Relaxed structures from a DFT study of an adlayer of Me-amd on Al/Sc-terminated Al3Sc(111)

They can include metastable forms and reference structures, such as a clean host or a free molecule. Learned potentials proposed many of the starting structures, and made any amorphous part.

A slab (Al48C12H27N6Sc16), relaxed in rev-vdW-DF2 with the first 32 atoms held:
109
Lattice="11.5808 0 0 -5.7904 10.0292 0 0 0 27.5" pbc="T T F"
Sc 0 0 6
Al 2.895 0 6
Sc 5.79 0 6
Al 8.686 0 6
Al -1.448 2.507 6
Al 1.448 2.507 6
Al 4.343 2.507 6
Al 7.238 2.507 6
Sc -2.895 5.015 6
Al 0 5.015 6
Sc 2.895 5.015 6
Al 5.79 5.015 6
Al -4.343 7.522 6
Al -1.448 7.522 6
Al 1.448 7.522 6
Al 4.343 7.522 6
Al 1.448 0.836 8.364
Al 4.343 0.836 8.364
Al 7.238 0.836 8.364
Al 10.133 0.836 8.364
Sc 0 3.343 8.364
Al 2.895 3.343 8.364
Sc 5.79 3.343 8.364
Al 8.686 3.343 8.364
Al -1.448 5.85 8.364
Al 1.448 5.85 8.364
Al 4.343 5.85 8.364
Al 7.238 5.85 8.364
Sc -2.895 8.358 8.364
Al 0 8.358 8.364
Sc 2.895 8.358 8.364
Al 5.79 8.358 8.364
Sc 2.93 1.689 10.717
Sc 8.724 1.679 10.724
Al 1.448 4.159 10.71
Al 4.381 4.185 10.702
Al -2.918 6.669 10.727
Al 2.865 6.695 10.68
Al -4.386 9.206 10.698
Al 1.393 9.2 10.699
Al 0.003 1.709 10.789
Al 5.799 1.723 10.79
Al -1.458 4.189 10.757
Al 7.252 4.173 10.762
Sc 5.771 6.684 10.773
Al -1.525 9.148 10.822
Al 4.265 9.146 10.802
Sc -0.024 6.65 10.871
Al 2.726 0.021 13.046
Sc 2.928 5.031 12.953
Al 1.601 7.535 13.042
Al -4.223 7.554 13.009
Al 2.739 10.015 13.049
Sc 5.71 0.051 13.145
Al 1.502 2.578 13.053
Al 7.3 2.563 13.074
Sc 5.702 10.023 13.134
Al 5.722 4.945 13.189
Al -1.449 2.52 13.291
Al 4.301 2.578 13.316
Sc -2.866 5.045 13.275
Al 4.319 7.452 13.334
Al -1.495 7.567 13.281
Al 0.037 4.925 13.429
N 10.516 1.205 14.713
N 4.72 1.267 14.72
N -1.037 8.829 14.703
N 4.792 8.766 14.709
C 3.886 0.025 14.775
C 3.909 9.983 14.773
H 2.081 4.61 15.421
N 0.036 5.069 15.382
N -2.268 5.153 15.425
H 7.219 5.1 15.525
H 6.016 7.396 15.724
H 0.275 7.556 15.732
H 0.183 2.53 15.759
H 5.873 2.688 15.752
H 8.064 0.796 15.919
H 2.262 0.878 15.929
H 2.33 9.038 15.91
H -3.495 9.121 15.905
C -0.527 1.718 15.978
C 5.22 1.831 15.983
C 5.319 8.216 15.964
C -0.447 8.355 15.958
C -2.87 10.026 15.954
C 2.943 9.95 15.95
C 1.303 5.007 16.101
C -1.109 5.148 16.08
C 8.081 5.184 16.21
H 1.645 5.996 16.461
H 0.094 9.147 16.5
H 0.014 0.95 16.555
H 5.814 1.115 16.573
H 10.256 2.13 16.626
H 4.397 2.201 16.623
H 4.518 7.795 16.601
H -1.212 7.939 16.64
H 5.878 8.955 16.561
H 7.952 6.132 16.765
H 8.007 4.338 16.918
H -2.342 10.025 16.927
H 3.472 9.962 16.922
H 1.275 4.313 16.959
C -1.053 5.214 17.587
H -0.195 5.808 17.926
H -0.942 4.202 18.012
H -1.962 5.653 18.011

A slab (Al48C12H27N6Sc16), relaxed in rev-vdW-DF2 with the first 32 atoms held:
109
Lattice="11.5808 0 0 -5.7904 10.0292 0 0 0 27.5" pbc="T T F"
Sc 0 0 6
Al 2.895 0 6
Sc 5.79 0 6
Al 8.686 0 6
Al -1.448 2.507 6
Al 1.448 2.507 6
Al 4.343 2.507 6
Al 7.238 2.507 6
Sc -2.895 5.015 6
Al 0 5.015 6
Sc 2.895 5.015 6
Al 5.79 5.015 6
Al -4.343 7.522 6
Al -1.448 7.522 6
Al 1.448 7.522 6
Al 4.343 7.522 6
Al 1.448 0.836 8.364
Al 4.343 0.836 8.364
Al 7.238 0.836 8.364
Al 10.133 0.836 8.364
Sc 0 3.343 8.364
Al 2.895 3.343 8.364
Sc 5.79 3.343 8.364
Al 8.686 3.343 8.364
Al -1.448 5.85 8.364
Al 1.448 5.85 8.364
Al 4.343 5.85 8.364
Al 7.238 5.85 8.364
Sc -2.895 8.358 8.364
Al 0 8.358 8.364
Sc 2.895 8.358 8.364
Al 5.79 8.358 8.364
Sc 2.931 1.689 10.731
Sc 8.721 1.684 10.726
Al -1.451 4.209 10.745
Al 1.417 4.157 10.72
Al 4.351 4.184 10.7
Al -2.914 6.664 10.728
Al 2.885 6.691 10.682
Al -4.389 9.201 10.701
Al 1.404 9.216 10.689
Al 0 1.722 10.786
Al 5.798 1.72 10.787
Al 7.255 4.173 10.774
Sc 0.001 6.687 10.767
Al -1.53 9.144 10.811
Al 4.268 9.14 10.819
Sc 5.774 6.651 10.869
Al 7.266 2.554 13.048
Sc 2.887 5.032 12.965
Al 1.584 7.538 13.021
Al -4.19 7.585 13.015
Al 2.744 0.005 13.068
Sc 5.706 0.013 13.123
Al 8.524 0.011 13.061
Sc 11.5 0.036 13.127
Al 1.513 2.573 13.089
Al -0.01 4.953 13.195
Al -1.472 2.555 13.288
Al 4.318 2.561 13.347
Sc 8.663 5.043 13.296
Al -1.456 7.497 13.282
Al 4.291 7.507 13.337
Al 5.718 4.947 13.479
N 4.75 1.21 14.726
N 10.54 1.264 14.71
N -0.965 8.768 14.693
N 4.797 8.821 14.707
C 9.717 0.015 14.776
C -1.849 9.985 14.779
N 5.819 5.095 15.429
N 8.131 5.047 15.485
H 3.781 5.574 15.48
H 0.059 2.732 15.74
H -1.365 5.181 15.667
H 0.222 7.348 15.694
H 6.125 7.562 15.741
H 6.021 2.52 15.767
H 8.111 0.878 15.943
C -0.41 8.22 15.938
H -3.403 9.012 15.927
H 2.343 9.119 15.921
H 2.316 0.771 15.954
C 5.357 1.667 15.981
C -0.496 1.805 15.963
C 5.426 8.384 15.959
C -2.799 9.931 15.968
C 2.972 10.02 15.963
C 6.965 5.012 16.126
C 4.548 5.135 16.148
C -2.244 5.05 16.316
H 5.999 9.185 16.448
H 5.967 0.891 16.468
H 0.205 1.119 16.466
H 4.191 4.136 16.452
H 0.22 8.937 16.486
H -1.204 7.873 16.624
H 4.594 1.997 16.712
H 10.285 2.056 16.682
H 4.68 8.015 16.687
H -2.102 4.102 16.863
H -2.257 9.939 16.933
H 3.508 10.015 16.93
H 4.583 5.784 17.037
H -2.24 5.878 17.047
C 6.911 4.882 17.632
H 7.762 4.307 18.014
H 5.99 4.388 17.961
H 6.947 5.877 18.111

A slab (Al48C12H27N6Sc16), relaxed in rev-vdW-DF2 with the first 32 atoms held:
109
Lattice="11.5808 0 0 -5.7904 10.0292 0 0 0 27.5" pbc="T T F"
Sc 0 0 6
Al 2.895 0 6
Sc 5.79 0 6
Al 8.686 0 6
Al -1.448 2.507 6
Al 1.448 2.507 6
Al 4.343 2.507 6
Al 7.238 2.507 6
Sc -2.895 5.015 6
Al 0 5.015 6
Sc 2.895 5.015 6
Al 5.79 5.015 6
Al -4.343 7.522 6
Al -1.448 7.522 6
Al 1.448 7.522 6
Al 4.343 7.522 6
Al 1.448 0.836 8.364
Al 4.343 0.836 8.364
Al 7.238 0.836 8.364
Al 10.133 0.836 8.364
Sc 0 3.343 8.364
Al 2.895 3.343 8.364
Sc 5.79 3.343 8.364
Al 8.686 3.343 8.364
Al -1.448 5.85 8.364
Al 1.448 5.85 8.364
Al 4.343 5.85 8.364
Al 7.238 5.85 8.364
Sc -2.895 8.358 8.364
Al 0 8.358 8.364
Sc 2.895 8.358 8.364
Al 5.79 8.358 8.364
Al 5.764 1.634 10.711
Al 0.009 1.652 10.71
Sc 8.679 1.706 10.72
Al -1.455 4.206 10.746
Al 1.383 4.163 10.744
Al 4.319 4.16 10.684
Al -2.912 6.639 10.722
Al 2.891 6.707 10.686
Al -4.376 9.191 10.716
Al 4.322 9.203 10.726
Sc 0.012 6.701 10.756
Sc 5.767 6.677 10.78
Al -1.536 9.143 10.848
Al 1.47 9.176 10.784
Sc 2.874 1.665 10.867
Al 7.156 4.136 10.867
Al -1.273 2.542 12.935
Sc 2.879 5.044 12.948
Al 8.725 0.012 13.019
Al -4.246 7.609 12.994
Al 4.444 2.656 13.077
Al -1.533 7.326 13.139
Al 4.175 7.528 13.097
Sc 0.017 0.009 13.227
Al 7.17 2.412 13.227
Sc 8.602 4.905 13.217
Al -0.009 4.988 13.22
Al 5.682 5.019 13.238
Sc 0.009 9.972 13.153
Al 1.44 7.464 13.336
Al -2.897 9.971 13.296
Al 1.48 2.554 13.449
N 0.541 8.49 14.743
N -1.569 9.765 14.708
C -0.952 8.402 14.828
N 7.996 3.245 14.934
N 6.739 5.202 14.99
H 9.011 1.414 15.124
H 5.408 6.784 15.272
N 0.183 0.521 15.415
N 1.441 2.464 15.405
H 2.802 4.051 15.501
H 4.86 8.787 15.51
H 3.763 1.556 15.647
C 7.571 4.341 15.605
C 8.807 2.308 15.729
H 2.374 8.753 15.727
C 6.205 6.281 15.831
C 4.196 0.579 15.908
H 9.782 2.739 16.011
H -2.544 7.583 16.029
C 1.303 8.695 15.982
C 0.743 1.534 16.076
C 2.056 3.557 16.15
H -1.041 6.616 16.058
H 6.965 7.037 16.088
C -1.444 7.642 16.055
C 5.257 9.549 16.198
H 5.203 0.77 16.319
H 1.325 4.329 16.458
H 1.04 9.627 16.511
H 8.262 1.987 16.634
H 3.573 0.141 16.713
H 1.176 7.853 16.689
H 4.382 9.963 16.734
H 5.755 5.876 16.753
H 5.904 9.034 16.933
H 2.603 3.208 17.043
C 8.023 4.587 17.023
H -1.152 8.13 17.005
H 9.05 4.241 17.179
H 7.98 5.646 17.287
C 0.617 1.67 17.578
H 7.375 4.033 17.727
H 0.423 2.714 17.86
H -0.183 1.048 17.989
H 1.559 1.374 18.071

A slab (Al48C16H36N8Sc16), relaxed in rev-vdW-DF2 with the first 32 atoms held:
124
Lattice="11.5808 0 0 -5.7904 10.0292 0 0 0 27.5" pbc="T T F"
Sc 0 0 6
Al 2.895 0 6
Sc 5.79 0 6
Al 8.686 0 6
Al -1.448 2.507 6
Al 1.448 2.507 6
Al 4.343 2.507 6
Al 7.238 2.507 6
Sc -2.895 5.015 6
Al 0 5.015 6
Sc 2.895 5.015 6
Al 5.79 5.015 6
Al -4.343 7.522 6
Al -1.448 7.522 6
Al 1.448 7.522 6
Al 4.343 7.522 6
Al 1.448 0.836 8.364
Al 4.343 0.836 8.364
Al 7.238 0.836 8.364
Al 10.133 0.836 8.364
Sc 0 3.343 8.364
Al 2.895 3.343 8.364
Sc 5.79 3.343 8.364
Al 8.686 3.343 8.364
Al -1.448 5.85 8.364
Al 1.448 5.85 8.364
Al 4.343 5.85 8.364
Al 7.238 5.85 8.364
Sc -2.895 8.358 8.364
Al 0 8.358 8.364
Sc 2.895 8.358 8.364
Al 5.79 8.358 8.364
Al 0.008 1.644 10.727
Al -1.446 4.197 10.717
Al 4.328 4.168 10.717
Al 7.266 4.185 10.727
Al 2.904 6.659 10.727
Al -4.358 9.183 10.717
Al -1.42 9.2 10.727
Al 1.45 9.212 10.717
Sc 2.922 1.643 10.797
Al 5.819 1.726 10.751
Sc 8.723 1.662 10.797
Al 1.415 4.127 10.751
Al -2.866 6.74 10.751
Sc 0.038 6.677 10.797
Sc 5.817 6.658 10.797
Al 4.31 9.141 10.751
Al 1.268 2.39 13.038
Al 4.42 2.667 13.041
Al 7.25 2.721 13.038
Al -0.1 4.867 13.042
Al 4.164 7.405 13.038
Al -4.265 7.682 13.042
Al -1.436 7.735 13.038
Al 2.796 9.882 13.041
Sc 5.781 0.147 13.183
Sc 2.763 4.949 13.183
Sc -2.905 5.162 13.183
Sc 5.658 9.964 13.183
Al 2.841 0.033 13.509
Al 10.078 2.538 13.51
Al 5.736 5.047 13.509
Al 1.392 7.552 13.508
N 5.38 0.908 15.304
N 1.903 4.916 15.304
N -3.306 5.924 15.304
N 4.797 9.93 15.304
H 7.426 1.363 15.397
H 2.532 2.916 15.397
H -1.259 6.378 15.397
H 5.428 7.93 15.397
N 3.158 0.262 15.45
N 10.037 2.148 15.452
N 6.053 5.275 15.451
N 1.353 7.164 15.45
H -1.441 4.188 15.785
H 4.34 4.164 15.783
H -4.348 9.183 15.782
H 1.459 9.203 15.783
C 4.261 0.774 16.016
C 10.145 0.936 16.017
C 6.516 1.518 15.997
C 1.942 3.627 15.996
C 7.156 5.789 16.016
C 1.46 5.952 16.016
C -2.17 6.535 15.995
C 4.837 8.64 15.996
H 6.401 2.611 16.115
H 0.937 3.181 16.114
H -2.286 7.628 16.111
H 3.833 8.193 16.113
C -1.779 3.292 16.322
C 4.946 4.905 16.32
C 1.119 8.309 16.319
C -3.742 9.923 16.319
H 1.385 0.747 16.558
H 8.732 3.44 16.561
H 4.281 5.756 16.56
H 0.049 8.459 16.558
H 6.696 1.071 16.992
H 2.418 3.694 16.991
H -1.991 6.09 16.991
H 5.313 8.707 16.991
H -1.209 3.231 17.265
H 5.285 4.442 17.264
H 1.688 8.246 17.264
H -3.405 9.461 17.263
C 9.75 0.76 17.47
C 4.214 1.203 17.47
C 1.064 5.778 17.469
C 7.111 6.219 17.469
H 4.815 2.107 17.627
H 0.58 4.806 17.626
H -3.876 7.128 17.623
H 3.472 9.819 17.625
H 3.191 1.414 17.798
H 9.06 1.543 17.802
H 6.087 6.423 17.801
H 0.371 6.559 17.797
H 4.626 0.418 18.128
H 10.636 0.789 18.129
H 7.531 5.439 18.128
H 1.949 5.812 18.128

A slab (Al48C16H36N8Sc16), relaxed in rev-vdW-DF2 with the first 32 atoms held:
124
Lattice="11.5808 0 0 -5.7904 10.0292 0 0 0 27.5" pbc="T T F"
Sc 0 0 6
Al 2.895 0 6
Sc 5.79 0 6
Al 8.686 0 6
Al -1.448 2.507 6
Al 1.448 2.507 6
Al 4.343 2.507 6
Al 7.238 2.507 6
Sc -2.895 5.015 6
Al 0 5.015 6
Sc 2.895 5.015 6
Al 5.79 5.015 6
Al -4.343 7.522 6
Al -1.448 7.522 6
Al 1.448 7.522 6
Al 4.343 7.522 6
Al 1.448 0.836 8.364
Al 4.343 0.836 8.364
Al 7.238 0.836 8.364
Al 10.133 0.836 8.364
Sc 0 3.343 8.364
Al 2.895 3.343 8.364
Sc 5.79 3.343 8.364
Al 8.686 3.343 8.364
Al -1.448 5.85 8.364
Al 1.448 5.85 8.364
Al 4.343 5.85 8.364
Al 7.238 5.85 8.364
Sc -2.895 8.358 8.364
Al 0 8.358 8.364
Sc 2.895 8.358 8.364
Al 5.79 8.358 8.364
Sc 2.88 1.711 10.713
Sc 8.688 1.672 10.727
Al -1.445 4.202 10.697
Al 1.421 4.192 10.68
Al 4.374 4.179 10.707
Al 7.239 4.183 10.735
Al -2.885 6.716 10.723
Al 2.928 6.733 10.718
Al -1.449 9.215 10.733
Al 1.43 9.209 10.707
Al 5.781 1.706 10.751
Sc 0.036 6.707 10.781
Al -4.366 9.213 10.801
Al 4.379 9.193 10.797
Al -0.009 1.693 10.882
Sc 5.809 6.681 10.993
Sc 2.882 5.02 12.928
Al 2.796 9.859 12.927
Al 7.192 2.558 13.025
Al -1.501 7.553 13.014
Al -2.846 10.004 12.958
Al 4.325 2.601 13.095
Al 10.09 2.575 13.142
Al 0.028 4.904 13.056
Sc -2.913 5.048 13.134
Sc 5.783 0.001 13.231
Al 1.428 2.586 13.199
Sc 11.517 0.036 13.414
Al 4.264 7.489 13.407
Al -4.197 7.615 13.351
Al 5.738 4.952 13.537
Al 1.393 7.419 13.548
N 10.278 1.764 15.036
N 1.004 1.661 15.062
H 8.26 1.226 15.176
N 4.939 8.452 15.239
H 3.049 1.286 15.276
N -4.344 8.103 15.306
N 8.312 5.043 15.373
H -2.263 8.257 15.419
H 2.939 9.029 15.443
H 5.476 1.655 15.518
N 6.003 4.941 15.493
H -1.358 5.861 15.483
N 0.875 7.434 15.482
N 0.191 9.653 15.457
H 1.307 5.394 15.585
C -0.159 1.821 15.732
H 3.938 5.086 15.702
C 9.012 1.759 15.781
C 2.213 1.658 15.887
H 8.633 2.776 15.946
C 6.082 8.241 15.942
C -1.982 5.151 16.049
H -1.429 4.196 16.067
C 7.206 4.878 16.093
C -3.122 8.184 16.102
C 0.484 8.544 16.137
C 3.755 8.659 16.075
C 5.65 0.824 16.224
H 2.479 2.673 16.236
C 4.807 4.782 16.308
C 1.169 6.244 16.274
H 3.418 7.721 16.547
H 4.635 3.735 16.626
H 9.09 1.233 16.743
H -2.98 7.298 16.737
H -3.113 9.077 16.747
H 4.734 0.709 16.834
H 2.116 0.998 16.764
H 6.472 1.143 16.895
H 2.095 6.34 16.875
H 3.935 9.397 16.873
H 0.355 5.979 16.97
H -2.044 5.53 17.086
C -0.132 2.113 17.214
H 4.818 5.415 17.215
H 0.586 2.926 17.403
C 6.036 8.186 17.454
H -1.11 2.425 17.591
C 7.247 4.553 17.575
C 0.391 8.486 17.647
H 0.209 1.25 17.807
H 6.564 3.717 17.787
H 5.17 7.602 17.79
H 8.248 4.261 17.909
H 6.943 7.734 17.867
H 5.932 9.189 17.899
H -0.429 7.813 17.951
H 1.314 8.073 18.082
H 0.205 9.464 18.098
H 6.913 5.4 18.198

A slab (Al48C16H36N8Sc16), relaxed in rev-vdW-DF2 with the first 32 atoms held:
124
Lattice="11.5808 0 0 -5.7904 10.0292 0 0 0 27.5" pbc="T T F"
Sc 0 0 6
Al 2.895 0 6
Sc 5.79 0 6
Al 8.686 0 6
Al -1.448 2.507 6
Al 1.448 2.507 6
Al 4.343 2.507 6
Al 7.238 2.507 6
Sc -2.895 5.015 6
Al 0 5.015 6
Sc 2.895 5.015 6
Al 5.79 5.015 6
Al -4.343 7.522 6
Al -1.448 7.522 6
Al 1.448 7.522 6
Al 4.343 7.522 6
Al 1.448 0.836 8.364
Al 4.343 0.836 8.364
Al 7.238 0.836 8.364
Al 10.133 0.836 8.364
Sc 0 3.343 8.364
Al 2.895 3.343 8.364
Sc 5.79 3.343 8.364
Al 8.686 3.343 8.364
Al -1.448 5.85 8.364
Al 1.448 5.85 8.364
Al 4.343 5.85 8.364
Al 7.238 5.85 8.364
Sc -2.895 8.358 8.364
Al 0 8.358 8.364
Sc 2.895 8.358 8.364
Al 5.79 8.358 8.364
Al 0.008 1.644 10.727
Al -1.446 4.197 10.717
Al 4.327 4.168 10.717
Al 7.265 4.185 10.727
Al 2.902 6.659 10.727
Al -4.358 9.183 10.717
Al -1.42 9.2 10.727
Al 1.449 9.211 10.717
Sc 2.922 1.643 10.797
Al 5.819 1.726 10.751
Sc 8.723 1.662 10.797
Al 1.414 4.127 10.751
Al -2.867 6.74 10.751
Sc 0.037 6.676 10.797
Sc 5.817 6.658 10.797
Al 4.309 9.141 10.751
Al 1.267 2.39 13.038
Al 4.419 2.667 13.042
Al 7.248 2.72 13.038
Al -0.101 4.867 13.042
Al 4.163 7.404 13.038
Al -4.267 7.681 13.041
Al -1.437 7.735 13.039
Al 2.794 9.882 13.041
Sc 5.779 0.147 13.183
Sc 2.762 4.949 13.184
Sc -2.906 5.161 13.184
Sc 5.656 9.964 13.184
Al 2.839 0.033 13.508
Al 10.076 2.537 13.509
Al 5.735 5.048 13.509
Al 1.391 7.553 13.508
N 5.377 0.907 15.305
N 1.898 4.917 15.304
N -3.309 5.924 15.305
N 4.796 9.93 15.304
H 7.423 1.361 15.399
H 2.525 2.916 15.398
H -1.261 6.378 15.398
N 1.352 7.166 15.45
H 5.429 7.931 15.398
N 3.155 0.26 15.45
N 10.034 2.148 15.45
N 6.051 5.275 15.451
H -1.446 4.187 15.784
H 4.337 4.163 15.783
H -4.349 9.177 15.782
H 1.464 9.205 15.782
C 4.258 0.772 16.016
C 10.142 0.936 16.016
C 6.512 1.517 15.997
C 1.935 3.628 15.996
C 7.154 5.788 16.017
C 1.457 5.954 16.016
C -2.172 6.534 15.997
C 4.837 8.641 15.996
H 6.397 2.611 16.114
H 0.93 3.184 16.114
H -2.288 7.628 16.114
H 3.833 8.193 16.112
C -1.785 3.292 16.32
C 4.942 4.905 16.32
C 1.122 8.312 16.319
C -3.744 9.919 16.319
H 1.381 0.741 16.558
H 8.725 3.439 16.556
H 4.277 5.757 16.558
H 0.052 8.465 16.558
H 6.691 1.072 16.993
H 2.411 3.695 16.992
H -1.992 6.088 16.992
H 5.311 8.708 16.992
H -1.217 3.23 17.265
H 5.281 4.444 17.265
H 1.691 8.247 17.263
H -3.405 9.457 17.263
C 9.745 0.76 17.469
C 4.21 1.203 17.469
C 1.059 5.779 17.468
C 7.107 6.218 17.47
H 4.809 2.109 17.626
H 0.565 4.812 17.621
H -3.876 7.124 17.626
H 3.473 9.817 17.625
H 3.187 1.412 17.797
H 9.05 1.54 17.797
H 6.083 6.427 17.799
H 0.374 6.567 17.799
H 4.624 0.42 18.129
H 10.63 0.797 18.129
H 7.522 5.435 18.129
H 1.944 5.801 18.128

A slab (Al48C16H36N8Sc16), relaxed in rev-vdW-DF2 with the first 32 atoms held:
124
Lattice="11.5808 0 0 -5.7904 10.0292 0 0 0 27.5" pbc="T T F"
Sc 0 0 6
Al 2.895 0 6
Sc 5.79 0 6
Al 8.686 0 6
Al -1.448 2.507 6
Al 1.448 2.507 6
Al 4.343 2.507 6
Al 7.238 2.507 6
Sc -2.895 5.015 6
Al 0 5.015 6
Sc 2.895 5.015 6
Al 5.79 5.015 6
Al -4.343 7.522 6
Al -1.448 7.522 6
Al 1.448 7.522 6
Al 4.343 7.522 6
Al 1.448 0.836 8.364
Al 4.343 0.836 8.364
Al 7.238 0.836 8.364
Al 10.133 0.836 8.364
Sc 0 3.343 8.364
Al 2.895 3.343 8.364
Sc 5.79 3.343 8.364
Al 8.686 3.343 8.364
Al -1.448 5.85 8.364
Al 1.448 5.85 8.364
Al 4.343 5.85 8.364
Al 7.238 5.85 8.364
Sc -2.895 8.358 8.364
Al 0 8.358 8.364
Sc 2.895 8.358 8.364
Al 5.79 8.358 8.364
Sc 2.891 1.677 10.725
Al 5.794 1.708 10.749
Sc 8.702 1.712 10.71
Al -1.428 4.194 10.676
Al 1.438 4.197 10.704
Al 4.334 4.193 10.74
Al 7.201 4.176 10.704
Al -2.934 6.739 10.719
Al 2.879 6.712 10.733
Al -1.44 9.213 10.711
Al 1.443 9.216 10.731
Sc -0.042 6.708 10.782
Al -4.39 9.193 10.788
Al 4.358 9.213 10.807
Al 0.005 1.694 10.877
Sc 5.761 6.683 10.996
Sc -2.89 5.023 12.925
Al -2.82 9.866 12.92
Al 4.377 2.578 13.022
Al -0.045 4.908 13.045
Al 1.492 7.55 13.027
Al 2.827 10.01 12.96
Al 1.488 2.561 13.137
Al 7.251 2.591 13.089
Sc 5.783 0.005 13.23
Al -1.429 2.592 13.193
Sc 2.898 5.046 13.169
Al 4.192 7.613 13.345
Sc 0.049 0.032 13.408
Al -4.272 7.498 13.406
Al 5.823 4.942 13.548
Al -1.404 7.423 13.524
N 1.305 1.797 15.044
N 10.579 1.684 15.065
H 3.296 1.172 15.185
N 6.648 8.463 15.236
H 8.523 1.357 15.272
N 4.349 8.127 15.298
H 1.197 4.789 15.389
N 3.271 5.047 15.4
H 2.263 8.222 15.414
H -2.929 9.027 15.428
N -0.201 9.651 15.449
H 6.038 1.667 15.524
N 5.583 4.951 15.509
N -0.891 7.434 15.462
H 7.636 4.631 15.633
H -1.427 5.419 15.552
C 0.161 1.851 15.735
C 2.579 1.77 15.772
C 9.367 1.705 15.887
H 3.012 2.774 15.874
C 5.501 8.277 15.938
C 1.997 5.035 16.108
C 4.388 4.982 16.124
C 3.128 8.219 16.093
C -0.488 8.536 16.121
C -3.749 8.681 16.068
C 5.906 0.823 16.222
H 9.124 2.723 16.244
C -1.209 6.246 16.247
C 6.783 4.77 16.316
H 1.735 6.018 16.538
H -3.422 7.752 16.564
H 3.093 9.146 16.688
H 6.843 0.728 16.804
H 9.445 1.037 16.761
H 2.494 1.296 16.76
H 3.018 7.368 16.781
H -3.923 9.441 16.846
H 5.096 1.107 16.921
H 1.95 4.288 16.92
H -0.375 5.92 16.892
H -2.094 6.38 16.899
H 6.735 3.872 16.961
H 7.012 5.643 16.956
C 0.123 2.152 17.215
H -0.52 3.034 17.373
C 5.543 8.271 17.451
H 1.111 2.374 17.623
C 4.328 4.882 17.635
C -0.385 8.465 17.63
H -0.322 1.335 17.801
H 6.4 7.684 17.808
H 4.243 3.824 17.944
H 0.317 7.67 17.928
H 4.632 7.848 17.882
H 5.667 9.286 17.859
H 3.459 5.411 18.045
H 5.23 5.284 18.109
H -1.358 8.204 18.076
H -0.044 9.401 18.077

A slab (Al48C20H45N10Sc16), relaxed in rev-vdW-DF2 with the first 32 atoms held:
139
Lattice="11.5808 0 0 -5.7904 10.0292 0 0 0 27.5" pbc="T T F"
Sc 0 0 6
Al 2.895 0 6
Sc 5.79 0 6
Al 8.686 0 6
Al -1.448 2.507 6
Al 1.448 2.507 6
Al 4.343 2.507 6
Al 7.238 2.507 6
Sc -2.895 5.015 6
Al 0 5.015 6
Sc 2.895 5.015 6
Al 5.79 5.015 6
Al -4.343 7.522 6
Al -1.448 7.522 6
Al 1.448 7.522 6
Al 4.343 7.522 6
Al 1.448 0.836 8.364
Al 4.343 0.836 8.364
Al 7.238 0.836 8.364
Al 10.133 0.836 8.364
Sc 0 3.343 8.364
Al 2.895 3.343 8.364
Sc 5.79 3.343 8.364
Al 8.686 3.343 8.364
Al -1.448 5.85 8.364
Al 1.448 5.85 8.364
Al 4.343 5.85 8.364
Al 7.238 5.85 8.364
Sc -2.895 8.358 8.364
Al 0 8.358 8.364
Sc 2.895 8.358 8.364
Al 5.79 8.358 8.364
Al 0.006 1.666 10.713
Al -1.43 4.13 10.723
Al 1.47 4.21 10.717
Al 4.355 4.174 10.745
Al 7.194 4.152 10.658
Al -2.893 6.702 10.698
Al 2.926 6.702 10.701
Al -1.431 9.196 10.706
Al 1.462 9.179 10.707
Al 4.361 9.212 10.747
Sc 2.896 1.671 10.788
Al 5.78 1.663 10.779
Sc 5.825 6.688 10.787
Al -4.3 9.18 10.754
Sc -0.036 6.679 10.853
Sc 8.636 1.669 11.003
Sc 8.622 4.946 12.878
Al 1.659 7.56 12.924
Al 1.369 2.686 12.97
Al 5.834 4.866 13.037
Al 4.36 7.678 13.05
Al -2.761 9.827 13.029
Sc 0.084 9.916 13.137
Sc 0.154 0.027 13.177
Al -1.347 2.536 13.203
Sc 3.001 5.053 13.187
Al 0.057 5.074 13.346
Al -1.567 7.39 13.426
Al 8.866 0.043 13.542
Al 4.167 2.355 13.544
Al 6.948 2.455 13.55
Al 7.207 7.382 13.475
H -1.917 4.853 14.785
N 9.532 2.797 15.051
H 7.992 4.242 15.072
H 0.796 7.771 15.163
N 0.094 5.341 15.348
N -4.906 9.873 15.303
N 0.82 9.854 15.264
C 9.058 4.121 15.355
N 3.434 4.849 15.402
H 3.579 6.912 15.439
N -1.296 7.19 15.408
N 6.842 7.6 15.442
N 9.45 0.537 15.486
N 3.735 2.562 15.5
H 1.168 3.583 15.468
H -0.039 1.689 15.6
H 1.693 1.759 15.553
N 6.705 2.097 15.592
H 6.587 5.582 15.576
H -2.446 8.901 15.577
H 4.341 0.606 15.725
H 2.301 8.425 15.712
C 1.222 8.558 15.784
C 0.857 1.153 15.916
C 9.45 1.799 15.941
H 5.964 3.999 15.92
C -0.593 6.254 16.047
H 4.386 8.665 15.955
C 6.696 0.86 16.102
C 3.517 3.731 16.119
C 0.59 4.229 16.131
C 3.354 6.098 16.142
C -4.754 8.789 16.055
C 6.846 6.404 16.249
C -1.878 8.229 16.227
C 3.893 1.39 16.337
H -2.422 4.447 16.399
C 6.439 3.2 16.496
C 4.034 9.564 16.475
H -0.23 3.638 16.562
H 2.347 6.289 16.553
H 2.946 1.001 16.73
H 7.835 6.173 16.695
H -1.111 8.831 16.74
H 0.914 8.372 16.826
H 0.877 1.147 17.021
H 7.338 3.605 16.985
H 1.226 4.559 16.957
H 4.085 6.163 16.968
H -2.545 7.816 16.989
H 6.1 6.423 17.061
H 3.216 9.271 17.149
H 4.839 9.936 17.106
H 4.527 1.575 17.211
H 5.75 2.926 17.297
C 9.551 2.083 17.428
C 6.705 0.613 17.606
C 3.329 3.73 17.629
C -0.545 6.196 17.562
C -4.574 8.864 17.567
H -0.97 2.051 17.731
H 9.17 3.074 17.693
H -3.836 9.63 17.841
H 5.787 0.088 17.916
H 2.63 2.931 17.917
H -0.958 5.246 17.937
H 0.499 6.238 17.914
H 1.743 9.994 17.906
H 9.025 1.346 18.039
H 2.932 4.68 17.998
H -1.089 7.013 18.04
H -4.228 7.912 17.982
H 6.074 9.11 18.093
H 6.781 1.534 18.189
H 4.266 3.542 18.174
